Relaxed structures from a DFT study of these cases:
- Sb in place of one Pd atom in the top plane of the Pd(100) surface
- Sb in place of one Pd atom 1.9 Å below the Pd(100) surface
- Sb in place of one Pd atom 3.9 Å below the Pd(100) surface

They can include metastable forms, forms that only their symmetry keeps from distorting, and reference structures, such as a clean host or a free molecule. Many lattices were held, and may come from another functional. Learned potentials proposed many of the starting structures, and made any amorphous part.

A slab (47 Pd and 1 Sb atoms), relaxed in rev-vdW-DF2 with the first 16 atoms held:
48
Lattice="7.8173 0 0 0 7.8173 0 0 0 23.3" pbc="T T F"
Pd 0 0 5.5
Pd 3.909 0 5.5
Pd 1.954 1.954 5.5
Pd 5.863 1.954 5.5
Pd 0 3.909 5.5
Pd 3.909 3.909 5.5
Pd 1.954 5.863 5.5
Pd 5.863 5.863 5.5
Pd 1.954 0 7.454
Pd 5.863 0 7.454
Pd 0 1.954 7.454
Pd 3.909 1.954 7.454
Pd 1.954 3.909 7.454
Pd 5.863 3.909 7.454
Pd 0 5.863 7.454
Pd 3.909 5.863 7.454
Pd 0.003 0 9.397
Pd 3.906 0 9.396
Pd 1.954 1.951 9.396
Pd 5.863 1.957 9.406
Pd 3.911 3.909 9.406
Pd 7.815 3.909 9.406
Pd 1.954 5.866 9.396
Pd 5.863 5.86 9.405
Pd 5.863 0 11.348
Pd 1.954 3.908 11.349
Pd 1.954 0 11.356
Pd 0.003 1.951 11.358
Pd 3.906 1.951 11.358
Pd 5.863 3.909 11.368
Pd 0.004 5.866 11.358
Pd 3.905 5.866 11.358
Pd 3.913 0 13.32
Pd 7.813 0 13.32
Pd 1.955 1.959 13.322
Pd 5.863 1.953 13.317
Pd 0.001 3.908 13.316
Pd 3.908 3.908 13.316
Pd 1.955 5.857 13.322
Pd 5.863 5.864 13.317
Pd 5.863 0 15.279
Pd 0.002 1.951 15.274
Pd 3.907 1.951 15.274
Pd 1.955 3.908 15.28
Pd 5.863 3.908 15.26
Pd 0.002 5.865 15.274
Pd 3.907 5.865 15.274
Sb 1.955 7.816 15.303

A slab (47 Pd and 1 Sb atoms), relaxed in rev-vdW-DF2 with the first 16 atoms held:
48
Lattice="7.8173 0 0 0 7.8173 0 0 0 23.3" pbc="T T F"
Pd 0 0 5.5
Pd 3.909 0 5.5
Pd 1.954 1.954 5.5
Pd 5.863 1.954 5.5
Pd 0 3.909 5.5
Pd 3.909 3.909 5.5
Pd 1.954 5.863 5.5
Pd 5.863 5.863 5.5
Pd 1.954 0 7.454
Pd 5.863 0 7.454
Pd 0 1.954 7.454
Pd 3.909 1.954 7.454
Pd 1.954 3.909 7.454
Pd 5.863 3.909 7.454
Pd 0 5.863 7.454
Pd 3.909 5.863 7.454
Pd 0 0 9.395
Pd 3.909 0 9.401
Pd 1.953 1.953 9.406
Pd 5.864 1.954 9.406
Pd 0 3.909 9.4
Pd 3.909 3.909 9.416
Pd 1.954 5.864 9.406
Pd 5.864 5.864 9.406
Pd 1.953 0 11.369
Pd 5.864 0 11.369
Pd 0 1.955 11.369
Pd 3.909 1.951 11.368
Pd 1.951 3.909 11.368
Pd 5.866 3.909 11.368
Pd 0 5.864 11.369
Pd 3.908 5.866 11.368
Pd 3.907 0 13.344
Pd 1.953 1.955 13.344
Pd 5.862 1.955 13.345
Pd 3.907 3.909 13.308
Pd 7.816 3.909 13.345
Pd 1.952 5.864 13.344
Pd 5.862 5.864 13.344
Sb 7.814 0.002 13.419
Pd 1.974 0.001 15.325
Pd 5.837 0 15.326
Pd 3.906 1.973 15.276
Pd 7.815 1.977 15.326
Pd 1.969 3.909 15.275
Pd 5.842 3.91 15.275
Pd 3.905 5.845 15.275
Pd 7.815 5.842 15.325

A slab (47 Pd and 1 Sb atoms), relaxed in rev-vdW-DF2 with the first 16 atoms held:
48
Lattice="7.8173 0 0 0 7.8173 0 0 0 23.3" pbc="T T F"
Pd 0 0 5.5
Pd 3.909 0 5.5
Pd 1.954 1.954 5.5
Pd 5.863 1.954 5.5
Pd 0 3.909 5.5
Pd 3.909 3.909 5.5
Pd 1.954 5.863 5.5
Pd 5.863 5.863 5.5
Pd 1.954 0 7.454
Pd 5.863 0 7.454
Pd 0 1.954 7.454
Pd 3.909 1.954 7.454
Pd 1.954 3.909 7.454
Pd 5.863 3.909 7.454
Pd 0 5.863 7.454
Pd 3.909 5.863 7.454
Pd 3.915 0 9.409
Pd 7.811 0 9.409
Pd 1.954 1.961 9.408
Pd 5.863 1.958 9.416
Pd 3.912 3.909 9.417
Pd 7.813 3.909 9.417
Pd 1.954 5.856 9.408
Pd 5.863 5.859 9.416
Sb 1.954 0.001 11.406
Pd 5.863 0 11.392
Pd 3.912 1.957 11.39
Pd 7.814 1.957 11.39
Pd 1.954 3.909 11.392
Pd 5.863 3.909 11.394
Pd 3.912 5.86 11.391
Pd 7.814 5.86 11.391
Pd 3.917 0 13.374
Pd 7.809 0 13.375
Pd 1.954 1.962 13.373
Pd 5.863 1.952 13.356
Pd 0.003 3.909 13.356
Pd 3.905 3.909 13.355
Pd 1.954 5.855 13.374
Pd 5.863 5.866 13.356
Pd 1.954 -0.001 15.312
Pd 5.863 0.001 15.325
Pd 3.917 1.964 15.302
Pd 7.809 1.964 15.302
Pd 1.955 3.909 15.323
Pd 5.863 3.908 15.28
Pd 3.918 5.854 15.303
Pd 7.808 5.854 15.303
